Relaxed crystal structures

Ni4In (I4/m), relaxed in r2SCAN:
{"group": "I4/m", "cell": {"a": 5.774, "c": 3.678}, "sites": [["Ni", "8h", 0.1868, 0.4113, 0], ["In", "2a", 0, 0, 0]]}

Fe3Pd8 (C2/m), relaxed in r2SCAN:
{"group": "C2/m", "cell": {"a": 8.65, "b": 3.795, "c": 9.992, "beta": 105.92}, "sites": [["Fe", "2a", 0, 0, 0], ["Fe", "4i", 0.0946, 0, 0.6388], ["Pd", "4i", 0.1837, 0, 0.2747], ["Pd", "4i", 0.2769, 0, 0.9103], ["Pd", "4i", 0.3691, 0, 0.5455], ["Pd", "4i", 0.4538, 0, 0.1829]]}

Fe3Pd8 (Cmmm), relaxed in r2SCAN:
{"group": "Cmmm", "cell": {"a": 3.856, "b": 42.393, "c": 3.856}, "sites": [["Fe", "4i", 0, 0.2722, 0], ["Fe", "4i", 0, 0.3631, 0], ["Fe", "4i", 0, 0.4544, 0], ["Pd", "2a", 0, 0, 0], ["Pd", "2c", 0.5, 0, 0.5], ["Pd", "4i", 0, 0.0911, 0], ["Pd", "4i", 0, 0.1823, 0], ["Pd", "4j", 0, 0.0456, 0.5], ["Pd", "4j", 0, 0.1368, 0.5], ["Pd", "4j", 0, 0.2281, 0.5], ["Pd", "4j", 0, 0.3175, 0.5], ["Pd", "4j", 0, 0.4088, 0.5]]}
